Relaxed crystal structures

Ga15Sn8IrO40 (Pm), relaxed in r2SCANh:
{"group": "Pm", "cell": {"a": 10.27, "b": 7.424, "c": 9.938, "beta": 89.94}, "sites": [["Ir", "1a", 0.0585, 0, 0.1482], ["Ga", "1a", 0.5607, 0, 0.861], ["Ga", "1a", 0.4502, 0, 0.1298], ["Ga", "1a", 0.9557, 0, 0.8709], ["Sn", "1a", 0.2559, 0, 0.811], ["Sn", "1a", 0.7502, 0, 0.1871], ["O", "1a", 0.2366, 0, 0.2442], ["O", "1a", 0.7294, 0, 0.7614], ["O", "1a", 0.6163, 0, 0.0437], ["O", "1a", 0.1211, 0, 0.9523], ["O", "1a", 0.8887, 0, 0.0476], ["O", "1a", 0.3939, 0, 0.9509], ["O", "1a", 0.5798, 0, 0.3113], ["O", "1a", 0.0826, 0, 0.6886], ["O", "1a", 0.9352, 0, 0.3107], ["O", "1a", 0.433, 0, 0.6938], ["Ga", "1b", 0.0441, 0.5, 0.1235], ["Ga", "1b", 0.5446, 0.5, 0.8712], ["Ga", "1b", 0.4391, 0.5, 0.1404], ["Ga", "1b", 0.9385, 0.5, 0.8574], ["Sn", "1b", 0.2462, 0.5, 0.8123], ["Sn", "1b", 0.745, 0.5, 0.1867], ["O", "1b", 0.2715, 0.5, 0.2407], ["O", "1b", 0.7706, 0.5, 0.7593], ["O", "1b", 0.6048, 0.5, 0.0493], ["O", "1b", 0.1045, 0.5, 0.9477], ["O", "1b", 0.8788, 0.5, 0.0408], ["O", "1b", 0.3796, 0.5, 0.958], ["O", "1b", 0.5694, 0.5, 0.3071], ["O", "1b", 0.0678, 0.5, 0.6926], ["O", "1b", 0.9139, 0.5, 0.3119], ["O", "1b", 0.4215, 0.5, 0.6925], ["Ga", "2c", 0.0557, 0.2468, 0.6343], ["Ga", "2c", 0.5558, 0.2476, 0.3665], ["Ga", "2c", 0.4448, 0.2532, 0.6354], ["Ga", "2c", 0.9425, 0.2567, 0.3673], ["Sn", "2c", 0.2507, 0.2524, 0.3169], ["Sn", "2c", 0.7497, 0.2494, 0.6861], ["O", "2c", 0.2516, 0.2509, 0.7323], ["O", "2c", 0.7503, 0.2488, 0.266], ["O", "2c", 0.612, 0.2594, 0.5465], ["O", "2c", 0.1108, 0.2628, 0.454], ["O", "2c", 0.888, 0.2387, 0.5467], ["O", "2c", 0.3889, 0.243, 0.4556], ["O", "2c", 0.5742, 0.262, 0.808], ["O", "2c", 0.072, 0.27, 0.1936], ["O", "2c", 0.9264, 0.2372, 0.8064], ["O", "2c", 0.427, 0.239, 0.1942]]}

Ga15RhSn8O40 (P1), relaxed in r2SCANh:
{"group": "P1", "cell": {"a": 10.413, "b": 7.388, "c": 9.931, "alpha": 90.03, "beta": 90, "gamma": 89.97}, "sites": [["Rh", "1a", 0.0573, 0.8707, 0.9003], ["Ga", "1a", 0.9379, 0.1358, 0.108], ["Ga", "1a", 0.44, 0.1323, 0.3928], ["Ga", "1a", 0.5608, 0.8685, 0.6077], ["Ga", "1a", 0.561, 0.6309, 0.1076], ["Ga", "1a", 0.4387, 0.3686, 0.8922], ["Ga", "1a", 0.9389, 0.368, 0.6053], ["Ga", "1a", 0.0611, 0.632, 0.3929], ["Ga", "1a", 0.4574, 0.8774, 0.8775], ["Ga", "1a", 0.539, 0.1228, 0.1224], ["Ga", "1a", 0.039, 0.1215, 0.3773], ["Ga", "1a", 0.9626, 0.8781, 0.6234], ["Ga", "1a", 0.9607, 0.6186, 0.1235], ["Ga", "1a", 0.0379, 0.3784, 0.8734], ["Ga", "1a", 0.5385, 0.378, 0.622], ["Ga", "1a", 0.4622, 0.622, 0.3783], ["Sn", "1a", 0.2578, 0.8735, 0.5654], ["Sn", "1a", 0.7432, 0.126, 0.4326], ["Sn", "1a", 0.2434, 0.1278, 0.0685], ["Sn", "1a", 0.7532, 0.8741, 0.933], ["Sn", "1a", 0.7572, 0.627, 0.4329], ["Sn", "1a", 0.2434, 0.3734, 0.5664], ["Sn", "1a", 0.7425, 0.3735, 0.932], ["Sn", "1a", 0.2574, 0.6248, 0.0694], ["O", "1a", 0.2275, 0.8749, 1.0009], ["O", "1a", 0.7777, 0.1239, 0.0027], ["O", "1a", 0.279, 0.1252, 0.4959], ["O", "1a", 0.7212, 0.8755, 0.5027], ["O", "1a", 0.7216, 0.6249, 0.0028], ["O", "1a", 0.2769, 0.3756, 0.9966], ["O", "1a", 0.7786, 0.3754, 0.5016], ["O", "1a", 0.2226, 0.6238, 0.4956], ["O", "1a", 0.6195, 0.8872, 0.7897], ["O", "1a", 0.3782, 0.1162, 0.2114], ["O", "1a", 0.8777, 0.1129, 0.2889], ["O", "1a", 0.1241, 0.8902, 0.707], ["O", "1a", 0.1219, 0.6095, 0.2112], ["O", "1a", 0.8765, 0.3862, 0.7875], ["O", "1a", 0.3773, 0.3863, 0.7108], ["O", "1a", 0.6229, 0.6136, 0.2891], ["O", "1a", 0.8931, 0.8602, 0.7973], ["O", "1a", 0.1011, 0.1419, 0.201], ["O", "1a", 0.6021, 0.1397, 0.2982], ["O", "1a", 0.398, 0.8592, 0.701], ["O", "1a", 0.399, 0.6372, 0.2027], ["O", "1a", 0.6011, 0.3608, 0.798], ["O", "1a", 0.1012, 0.3614, 0.6994], ["O", "1a", 0.8985, 0.6404, 0.2988], ["O", "1a", 0.5842, 0.8927, 0.0584], ["O", "1a", 0.4147, 0.1083, 0.9429], ["O", "1a", 0.915, 0.1062, 0.5563], ["O", "1a", 0.0867, 0.8925, 0.4403], ["O", "1a", 0.0823, 0.6035, 0.9436], ["O", "1a", 0.911, 0.3923, 0.0588], ["O", "1a", 0.4163, 0.3931, 0.4435], ["O", "1a", 0.5857, 0.6073, 0.5575], ["O", "1a", 0.9338, 0.8587, 0.0587], ["O", "1a", 0.0654, 0.1463, 0.9454], ["O", "1a", 0.5683, 0.1409, 0.5544], ["O", "1a", 0.4327, 0.8593, 0.4452], ["O", "1a", 0.4322, 0.6397, 0.9462], ["O", "1a", 0.5683, 0.3592, 0.0541], ["O", "1a", 0.0676, 0.3587, 0.4449], ["O", "1a", 0.9324, 0.6416, 0.5542]]}

PbGa15RhSn7O40 (P1), relaxed in r2SCANh:
{"group": "P1", "cell": {"a": 10.469, "b": 7.392, "c": 9.944, "alpha": 90.03, "beta": 89.95, "gamma": 90.06}, "sites": [["Rh", "1a", 0.0572, 0.8714, 0.9007], ["Ga", "1a", 0.9379, 0.136, 0.1085], ["Ga", "1a", 0.4398, 0.133, 0.3934], ["Ga", "1a", 0.5584, 0.8702, 0.6087], ["Ga", "1a", 0.5586, 0.6317, 0.1043], ["Ga", "1a", 0.4391, 0.3656, 0.8924], ["Ga", "1a", 0.9422, 0.3666, 0.6064], ["Ga", "1a", 0.0656, 0.6313, 0.3928], ["Ga", "1a", 0.4582, 0.8787, 0.8779], ["Ga", "1a", 0.5387, 0.1225, 0.1233], ["Ga", "1a", 0.039, 0.1202, 0.3785], ["Ga", "1a", 0.9652, 0.8774, 0.6245], ["Ga", "1a", 0.9658, 0.6176, 0.1203], ["Ga", "1a", 0.038, 0.377, 0.8738], ["Ga", "1a", 0.5377, 0.3779, 0.6229], ["Ga", "1a", 0.4589, 0.6225, 0.3781], ["Sn", "1a", 0.2583, 0.874, 0.5659], ["Sn", "1a", 0.7431, 0.1262, 0.4335], ["Sn", "1a", 0.2432, 0.1278, 0.07], ["Sn", "1a", 0.7533, 0.8741, 0.9323], ["Pb", "1a", 0.758, 0.6273, 0.4308], ["Sn", "1a", 0.2443, 0.3728, 0.567], ["Sn", "1a", 0.7428, 0.373, 0.9315], ["Sn", "1a", 0.2585, 0.6248, 0.0679], ["O", "1a", 0.2259, 0.8752, 0.0018], ["O", "1a", 0.7787, 0.1236, 0.0025], ["O", "1a", 0.2795, 0.1252, 0.4971], ["O", "1a", 0.7211, 0.8815, 0.5125], ["O", "1a", 0.7194, 0.6247, 0.0003], ["O", "1a", 0.2776, 0.375, 0.9965], ["O", "1a", 0.7781, 0.3696, 0.5121], ["O", "1a", 0.2258, 0.6234, 0.4962], ["O", "1a", 0.6191, 0.8886, 0.7902], ["O", "1a", 0.3786, 0.1166, 0.2119], ["O", "1a", 0.8775, 0.1138, 0.29], ["O", "1a", 0.1254, 0.8908, 0.7078], ["O", "1a", 0.125, 0.606, 0.2103], ["O", "1a", 0.8779, 0.3845, 0.7881], ["O", "1a", 0.3775, 0.3848, 0.7116], ["O", "1a", 0.6171, 0.6126, 0.2848], ["O", "1a", 0.8937, 0.861, 0.7973], ["O", "1a", 0.1002, 0.1417, 0.2015], ["O", "1a", 0.6026, 0.1386, 0.2988], ["O", "1a", 0.3975, 0.8616, 0.702], ["O", "1a", 0.3979, 0.6401, 0.2016], ["O", "1a", 0.6012, 0.36, 0.7981], ["O", "1a", 0.1028, 0.3599, 0.7007], ["O", "1a", 0.9063, 0.6415, 0.2957], ["O", "1a", 0.5843, 0.8937, 0.0576], ["O", "1a", 0.4137, 0.1075, 0.9438], ["O", "1a", 0.92, 0.1042, 0.5542], ["O", "1a", 0.0906, 0.8914, 0.4388], ["O", "1a", 0.0823, 0.6029, 0.9437], ["O", "1a", 0.9106, 0.3925, 0.0585], ["O", "1a", 0.4145, 0.3923, 0.4418], ["O", "1a", 0.5779, 0.6088, 0.5579], ["O", "1a", 0.934, 0.8582, 0.0581], ["O", "1a", 0.0655, 0.146, 0.9465], ["O", "1a", 0.5657, 0.1425, 0.5539], ["O", "1a", 0.4322, 0.8608, 0.4451], ["O", "1a", 0.4321, 0.6403, 0.9455], ["O", "1a", 0.5678, 0.3579, 0.0532], ["O", "1a", 0.0694, 0.3583, 0.4454], ["O", "1a", 0.9413, 0.6397, 0.5557]]}

Ga15HfSn7IrO40 (P1), relaxed in r2SCANh:
{"group": "P1", "cell": {"a": 10.44, "b": 7.391, "c": 9.938, "alpha": 90.09, "beta": 89.98, "gamma": 89.96}, "sites": [["Ir", "1a", 0.0577, 0.871, 0.9002], ["Ga", "1a", 0.9367, 0.1362, 0.1087], ["Ga", "1a", 0.4401, 0.1328, 0.3931], ["Ga", "1a", 0.5589, 0.8694, 0.6084], ["Ga", "1a", 0.56, 0.6309, 0.1063], ["Ga", "1a", 0.4385, 0.367, 0.8925], ["Ga", "1a", 0.9398, 0.3685, 0.6052], ["Ga", "1a", 0.0619, 0.6317, 0.3929], ["Ga", "1a", 0.4563, 0.8774, 0.8777], ["Ga", "1a", 0.5395, 0.1226, 0.1235], ["Ga", "1a", 0.0382, 0.1212, 0.3773], ["Ga", "1a", 0.9635, 0.8775, 0.6227], ["Ga", "1a", 0.9622, 0.6173, 0.1231], ["Ga", "1a", 0.0375, 0.3781, 0.8728], ["Ga", "1a", 0.5369, 0.3791, 0.6225], ["Ga", "1a", 0.4626, 0.622, 0.3789], ["Sn", "1a", 0.258, 0.8739, 0.5642], ["Sn", "1a", 0.7427, 0.1261, 0.4357], ["Sn", "1a", 0.2435, 0.1282, 0.0695], ["Sn", "1a", 0.7523, 0.8736, 0.9323], ["Hf", "1a", 0.7567, 0.627, 0.4312], ["Sn", "1a", 0.2433, 0.3734, 0.5662], ["Sn", "1a", 0.7422, 0.373, 0.9315], ["Sn", "1a", 0.2582, 0.6242, 0.0707], ["O", "1a", 0.2283, 0.8745, 0.002], ["O", "1a", 0.778, 0.1234, 0.0018], ["O", "1a", 0.2788, 0.1256, 0.4953], ["O", "1a", 0.721, 0.8755, 0.5061], ["O", "1a", 0.7201, 0.6245, 0.0012], ["O", "1a", 0.2777, 0.3756, 0.9977], ["O", "1a", 0.7764, 0.3756, 0.5057], ["O", "1a", 0.2238, 0.6235, 0.4951], ["O", "1a", 0.618, 0.8871, 0.79], ["O", "1a", 0.3787, 0.1166, 0.2117], ["O", "1a", 0.8765, 0.1143, 0.2902], ["O", "1a", 0.1246, 0.8941, 0.7054], ["O", "1a", 0.1226, 0.6078, 0.2117], ["O", "1a", 0.8766, 0.3867, 0.7871], ["O", "1a", 0.3763, 0.3853, 0.7113], ["O", "1a", 0.6248, 0.6137, 0.286], ["O", "1a", 0.8917, 0.8606, 0.7959], ["O", "1a", 0.0999, 0.1414, 0.2007], ["O", "1a", 0.6027, 0.139, 0.2995], ["O", "1a", 0.3967, 0.8602, 0.7012], ["O", "1a", 0.3994, 0.6379, 0.2035], ["O", "1a", 0.6005, 0.3612, 0.7979], ["O", "1a", 0.1013, 0.3618, 0.6991], ["O", "1a", 0.8972, 0.6389, 0.2964], ["O", "1a", 0.5843, 0.8931, 0.0586], ["O", "1a", 0.4139, 0.1079, 0.9431], ["O", "1a", 0.9162, 0.1059, 0.5556], ["O", "1a", 0.0877, 0.8922, 0.4383], ["O", "1a", 0.0819, 0.6021, 0.9447], ["O", "1a", 0.9099, 0.3919, 0.0588], ["O", "1a", 0.4158, 0.3925, 0.4424], ["O", "1a", 0.5804, 0.6081, 0.5567], ["O", "1a", 0.9335, 0.8579, 0.0593], ["O", "1a", 0.0657, 0.1475, 0.9452], ["O", "1a", 0.5669, 0.1417, 0.5551], ["O", "1a", 0.433, 0.8605, 0.4446], ["O", "1a", 0.4321, 0.6396, 0.9467], ["O", "1a", 0.5683, 0.3579, 0.054], ["O", "1a", 0.0673, 0.3586, 0.4446], ["O", "1a", 0.9371, 0.6416, 0.5526]]}

Ga16RhSn6TaO40 (P1), relaxed in r2SCANh:
{"group": "P1", "cell": {"a": 10.373, "b": 7.377, "c": 9.9, "alpha": 90.04, "beta": 90.03, "gamma": 89.51}, "sites": [["Ga", "1a", 0.061, 0.869, 0.893], ["Ga", "1a", 0.9371, 0.1296, 0.1004], ["Ga", "1a", 0.4318, 0.1306, 0.3796], ["Ga", "1a", 0.5556, 0.8724, 0.6047], ["Ga", "1a", 0.5563, 0.6331, 0.0987], ["Ga", "1a", 0.4311, 0.3711, 0.8925], ["Ga", "1a", 0.9365, 0.3616, 0.6056], ["Ga", "1a", 0.0568, 0.634, 0.3928], ["Ga", "1a", 0.4553, 0.8808, 0.8756], ["Ga", "1a", 0.5322, 0.1244, 0.1154], ["Ga", "1a", 0.0448, 0.1248, 0.362], ["Ga", "1a", 0.9574, 0.8804, 0.6207], ["Ga", "1a", 0.9584, 0.6203, 0.1132], ["Ga", "1a", 0.0382, 0.3754, 0.876], ["Ga", "1a", 0.5344, 0.376, 0.6199], ["Ga", "1a", 0.4576, 0.6214, 0.3786], ["Sn", "1a", 0.2529, 0.8757, 0.564], ["Sn", "1a", 0.7402, 0.1258, 0.4293], ["Rh", "1a", 0.2398, 0.127, 0.0542], ["Sn", "1a", 0.7539, 0.8731, 0.9282], ["Ta", "1a", 0.753, 0.6259, 0.4234], ["Sn", "1a", 0.2398, 0.3737, 0.5638], ["Sn", "1a", 0.7395, 0.374, 0.9281], ["Sn", "1a", 0.2531, 0.6276, 0.0752], ["O", "1a", 0.2103, 0.8696, 1.0094], ["O", "1a", 0.7769, 0.1246, -0.0058], ["O", "1a", 0.273, 0.1253, 0.4894], ["O", "1a", 0.7189, 0.8651, 0.4923], ["O", "1a", 0.719, 0.625, -0.0009], ["O", "1a", 0.281, 0.3835, 1.0071], ["O", "1a", 0.774, 0.385, 0.4931], ["O", "1a", 0.22, 0.6257, 0.492], ["O", "1a", 0.6181, 0.8856, 0.7841], ["O", "1a", 0.3747, 0.1123, 0.2006], ["O", "1a", 0.8766, 0.115, 0.2878], ["O", "1a", 0.1193, 0.8842, 0.7077], ["O", "1a", 0.1127, 0.6102, 0.2151], ["O", "1a", 0.8752, 0.3909, 0.7846], ["O", "1a", 0.3731, 0.3894, 0.7074], ["O", "1a", 0.6268, 0.6103, 0.2856], ["O", "1a", 0.897, 0.8531, 0.7959], ["O", "1a", 0.0974, 0.1432, 0.1878], ["O", "1a", 0.5986, 0.1378, 0.2943], ["O", "1a", 0.3938, 0.861, 0.6981], ["O", "1a", 0.4005, 0.6444, 0.2037], ["O", "1a", 0.596, 0.3629, 0.7955], ["O", "1a", 0.0991, 0.3615, 0.698], ["O", "1a", 0.8825, 0.641, 0.2908], ["O", "1a", 0.5832, 0.8953, 0.0525], ["O", "1a", 0.406, 0.1102, 0.9352], ["O", "1a", 0.8973, 0.108, 0.5643], ["O", "1a", 0.0784, 0.8979, 0.4407], ["O", "1a", 0.0778, 0.6039, 0.944], ["O", "1a", 0.909, 0.3906, 0.0543], ["O", "1a", 0.4135, 0.39, 0.4396], ["O", "1a", 0.5817, 0.6056, 0.5506], ["O", "1a", 0.9253, 0.859, 0.0532], ["O", "1a", 0.0696, 0.1375, 0.9356], ["O", "1a", 0.5711, 0.1391, 0.5528], ["O", "1a", 0.4308, 0.8612, 0.4428], ["O", "1a", 0.4305, 0.6453, 0.944], ["O", "1a", 0.5671, 0.3609, 0.0517], ["O", "1a", 0.0614, 0.3568, 0.4436], ["O", "1a", 0.9285, 0.6445, 0.5445]]}

Ga16RhSn6SbO40 (P1), relaxed in r2SCANh:
{"group": "P1", "cell": {"a": 10.339, "b": 7.404, "c": 9.908, "alpha": 90.06, "beta": 90.07, "gamma": 89.63}, "sites": [["Ga", "1a", 0.061, 0.869, 0.893], ["Ga", "1a", 0.9379, 0.1301, 0.0994], ["Ga", "1a", 0.4327, 0.1347, 0.3798], ["Ga", "1a", 0.5567, 0.8754, 0.6038], ["Ga", "1a", 0.5574, 0.6335, 0.0993], ["Ga", "1a", 0.4313, 0.3721, 0.8919], ["Ga", "1a", 0.9354, 0.3552, 0.606], ["Ga", "1a", 0.0545, 0.6354, 0.3907], ["Ga", "1a", 0.455, 0.8807, 0.8749], ["Ga", "1a", 0.531, 0.1249, 0.1133], ["Ga", "1a", 0.0458, 0.1249, 0.3612], ["Ga", "1a", 0.956, 0.8831, 0.622], ["Ga", "1a", 0.956, 0.621, 0.1152], ["Ga", "1a", 0.0386, 0.3761, 0.8761], ["Ga", "1a", 0.5356, 0.3755, 0.6199], ["Ga", "1a", 0.4571, 0.623, 0.3742], ["Sn", "1a", 0.2527, 0.876, 0.5629], ["Sn", "1a", 0.7404, 0.1265, 0.4238], ["Rh", "1a", 0.24, 0.1275, 0.0537], ["Sn", "1a", 0.7534, 0.8742, 0.9291], ["Sb", "1a", 0.7532, 0.6263, 0.4316], ["Sn", "1a", 0.2393, 0.375, 0.5634], ["Sn", "1a", 0.7395, 0.3741, 0.9287], ["Sn", "1a", 0.252, 0.6275, 0.0718], ["O", "1a", 0.2113, 0.8706, 0.008], ["O", "1a", 0.7768, 0.1252, 0.9949], ["O", "1a", 0.2752, 0.1265, 0.4895], ["O", "1a", 0.7145, 0.871, 0.4868], ["O", "1a", 0.7194, 0.6255, 0.999], ["O", "1a", 0.2802, 0.3833, 0.0052], ["O", "1a", 0.7793, 0.38, 0.4881], ["O", "1a", 0.2145, 0.6262, 0.4938], ["O", "1a", 0.6184, 0.8893, 0.7838], ["O", "1a", 0.3742, 0.1135, 0.2012], ["O", "1a", 0.8781, 0.1126, 0.2854], ["O", "1a", 0.119, 0.8852, 0.7072], ["O", "1a", 0.1132, 0.6108, 0.2133], ["O", "1a", 0.8749, 0.3891, 0.7847], ["O", "1a", 0.3736, 0.3925, 0.7067], ["O", "1a", 0.6232, 0.6096, 0.2906], ["O", "1a", 0.8968, 0.8555, 0.7972], ["O", "1a", 0.0985, 0.1449, 0.1874], ["O", "1a", 0.5977, 0.1423, 0.2915], ["O", "1a", 0.3942, 0.8607, 0.6972], ["O", "1a", 0.3996, 0.6448, 0.2005], ["O", "1a", 0.5963, 0.3587, 0.7955], ["O", "1a", 0.0987, 0.3596, 0.6979], ["O", "1a", 0.8875, 0.6424, 0.2967], ["O", "1a", 0.5831, 0.8952, 0.0528], ["O", "1a", 0.4071, 0.1104, 0.9352], ["O", "1a", 0.8952, 0.1063, 0.5641], ["O", "1a", 0.0779, 0.8991, 0.4412], ["O", "1a", 0.0779, 0.6049, 0.9424], ["O", "1a", 0.9092, 0.3918, 0.0545], ["O", "1a", 0.4142, 0.3964, 0.4418], ["O", "1a", 0.5939, 0.6045, 0.5571], ["O", "1a", 0.9253, 0.8586, 0.0537], ["O", "1a", 0.069, 0.1381, 0.9356], ["O", "1a", 0.5688, 0.1409, 0.5492], ["O", "1a", 0.43, 0.8567, 0.4438], ["O", "1a", 0.4311, 0.6453, 0.9424], ["O", "1a", 0.5667, 0.3621, 0.0512], ["O", "1a", 0.0611, 0.3557, 0.4443], ["O", "1a", 0.9191, 0.6481, 0.549]]}

Ga17Sn6SbO40 (P1), relaxed in r2SCANh:
{"group": "P1", "cell": {"a": 10.344, "b": 7.324, "c": 9.924, "alpha": 90.01, "beta": 90.13, "gamma": 90.17}, "sites": [["Ga", "1a", 0.0582, 0.8736, 0.8999], ["Ga", "1a", 0.9374, 0.1263, 0.1109], ["Ga", "1a", 0.4291, 0.1252, 0.3941], ["Ga", "1a", 0.5525, 0.8647, 0.6133], ["Ga", "1a", 0.5541, 0.6225, 0.1144], ["Ga", "1a", 0.4259, 0.3546, 0.9002], ["Ga", "1a", 0.9299, 0.3608, 0.6135], ["Ga", "1a", 0.0527, 0.6239, 0.3992], ["Ga", "1a", 0.4502, 0.8753, 0.8839], ["Ga", "1a", 0.5234, 0.1147, 0.1249], ["Ga", "1a", 0.0352, 0.1163, 0.379], ["Ga", "1a", 0.9515, 0.8724, 0.6295], ["Ga", "1a", 0.9471, 0.618, 0.1305], ["Ga", "1a", 0.0344, 0.3683, 0.884], ["Ga", "1a", 0.5309, 0.3703, 0.629], ["Ga", "1a", 0.4479, 0.6167, 0.3832], ["Sn", "1a", 0.2479, 0.8688, 0.5726], ["Sn", "1a", 0.7355, 0.1198, 0.4336], ["Ga", "1a", 0.2355, 0.1198, 0.088], ["Sn", "1a", 0.7494, 0.8678, 0.9381], ["Sn", "1a", 0.7466, 0.6198, 0.44], ["Sn", "1a", 0.2344, 0.3666, 0.573], ["Sn", "1a", 0.7353, 0.3671, 0.937], ["Sb", "1a", 0.2468, 0.62, 0.0685], ["O", "1a", 0.2164, 0.8749, 0.0175], ["O", "1a", 0.7703, 0.1193, 1.0108], ["O", "1a", 0.2662, 0.1188, 0.4988], ["O", "1a", 0.7142, 0.87, 0.5083], ["O", "1a", 0.7173, 0.6178, 0.0119], ["O", "1a", 0.2684, 0.3637, 0.0178], ["O", "1a", 0.7674, 0.3681, 0.5089], ["O", "1a", 0.2161, 0.6185, 0.5005], ["O", "1a", 0.6133, 0.8773, 0.7956], ["O", "1a", 0.3663, 0.1043, 0.2167], ["O", "1a", 0.8716, 0.1083, 0.2921], ["O", "1a", 0.1148, 0.8839, 0.7165], ["O", "1a", 0.1153, 0.608, 0.2103], ["O", "1a", 0.8707, 0.3831, 0.7948], ["O", "1a", 0.3683, 0.3769, 0.7175], ["O", "1a", 0.6101, 0.6092, 0.2959], ["O", "1a", 0.892, 0.8524, 0.8057], ["O", "1a", 0.0973, 0.1368, 0.2055], ["O", "1a", 0.5931, 0.1331, 0.3003], ["O", "1a", 0.3895, 0.8579, 0.7071], ["O", "1a", 0.3843, 0.6325, 0.2032], ["O", "1a", 0.5917, 0.3556, 0.8055], ["O", "1a", 0.0935, 0.3517, 0.7067], ["O", "1a", 0.8896, 0.6297, 0.3053], ["O", "1a", 0.5743, 0.8807, 0.0618], ["O", "1a", 0.409, 0.1028, 0.9515], ["O", "1a", 0.9065, 0.1014, 0.5625], ["O", "1a", 0.076, 0.8842, 0.4466], ["O", "1a", 0.0938, 0.6031, 0.9395], ["O", "1a", 0.9131, 0.391, 0.0577], ["O", "1a", 0.4059, 0.3863, 0.4476], ["O", "1a", 0.5759, 0.6019, 0.5645], ["O", "1a", 0.9258, 0.8504, 0.0595], ["O", "1a", 0.0583, 0.1316, 0.9511], ["O", "1a", 0.5587, 0.1337, 0.5585], ["O", "1a", 0.4224, 0.8533, 0.4502], ["O", "1a", 0.4096, 0.6348, 0.9485], ["O", "1a", 0.5582, 0.3584, 0.0607], ["O", "1a", 0.0591, 0.3557, 0.4498], ["O", "1a", 0.9231, 0.6341, 0.5607]]}

PtGa15RhSn7O40 (P1), relaxed in r2SCANh:
{"group": "P1", "cell": {"a": 10.381, "b": 7.405, "c": 9.92, "alpha": 90, "beta": 90.04, "gamma": 90.26}, "sites": [["Rh", "1a", 0.0571, 0.8693, 0.9001], ["Ga", "1a", 0.9393, 0.1363, 0.1059], ["Ga", "1a", 0.4401, 0.1356, 0.3924], ["Ga", "1a", 0.5637, 0.8718, 0.6057], ["Ga", "1a", 0.5632, 0.63, 0.1119], ["Ga", "1a", 0.4391, 0.372, 0.8927], ["Ga", "1a", 0.9363, 0.3633, 0.6033], ["Ga", "1a", 0.0614, 0.6304, 0.3937], ["Ga", "1a", 0.4578, 0.8765, 0.8772], ["Ga", "1a", 0.5363, 0.1225, 0.1193], ["Ga", "1a", 0.0391, 0.1198, 0.3762], ["Ga", "1a", 0.9595, 0.8786, 0.6231], ["Ga", "1a", 0.9541, 0.62, 0.1294], ["Ga", "1a", 0.0369, 0.3793, 0.8728], ["Ga", "1a", 0.5402, 0.3785, 0.6219], ["Ga", "1a", 0.4594, 0.6243, 0.3782], ["Sn", "1a", 0.2575, 0.874, 0.5661], ["Sn", "1a", 0.7429, 0.1265, 0.4218], ["Sn", "1a", 0.2431, 0.1271, 0.0675], ["Sn", "1a", 0.753, 0.8744, 0.9345], ["Pt", "1a", 0.7569, 0.6267, 0.4414], ["Sn", "1a", 0.2429, 0.3729, 0.5673], ["Sn", "1a", 0.7422, 0.3739, 0.933], ["Sn", "1a", 0.2558, 0.6241, 0.0675], ["O", "1a", 0.2285, 0.875, -0.0001], ["O", "1a", 0.7777, 0.1246, 0.003], ["O", "1a", 0.2809, 0.1257, 0.4968], ["O", "1a", 0.7106, 0.8787, 0.4832], ["O", "1a", 0.7232, 0.6249, 0.0062], ["O", "1a", 0.2772, 0.3744, 0.9965], ["O", "1a", 0.7924, 0.3726, 0.4786], ["O", "1a", 0.2195, 0.6237, 0.4983], ["O", "1a", 0.6207, 0.8905, 0.7895], ["O", "1a", 0.3763, 0.1142, 0.2119], ["O", "1a", 0.8801, 0.1036, 0.2839], ["O", "1a", 0.1224, 0.8892, 0.7068], ["O", "1a", 0.1193, 0.6123, 0.2106], ["O", "1a", 0.8749, 0.3833, 0.7867], ["O", "1a", 0.3781, 0.389, 0.7111], ["O", "1a", 0.6206, 0.6112, 0.2988], ["O", "1a", 0.8923, 0.8602, 0.7981], ["O", "1a", 0.1023, 0.1438, 0.2007], ["O", "1a", 0.5988, 0.1495, 0.2937], ["O", "1a", 0.3997, 0.8582, 0.7002], ["O", "1a", 0.3986, 0.6343, 0.202], ["O", "1a", 0.6012, 0.3591, 0.7986], ["O", "1a", 0.0991, 0.359, 0.6985], ["O", "1a", 0.8988, 0.6425, 0.3081], ["O", "1a", 0.5845, 0.8909, 0.0602], ["O", "1a", 0.417, 0.108, 0.9439], ["O", "1a", 0.9106, 0.1037, 0.5553], ["O", "1a", 0.0853, 0.8921, 0.4428], ["O", "1a", 0.0855, 0.6034, 0.9398], ["O", "1a", 0.9116, 0.3945, 0.0592], ["O", "1a", 0.4173, 0.398, 0.448], ["O", "1a", 0.6007, 0.6071, 0.565], ["O", "1a", 0.9334, 0.8562, 0.059], ["O", "1a", 0.0639, 0.1463, 0.945], ["O", "1a", 0.5699, 0.1438, 0.552], ["O", "1a", 0.4308, 0.857, 0.4465], ["O", "1a", 0.432, 0.6399, 0.946], ["O", "1a", 0.5677, 0.3615, 0.0545], ["O", "1a", 0.0696, 0.3564, 0.4445], ["O", "1a", 0.9195, 0.641, 0.5598]]}
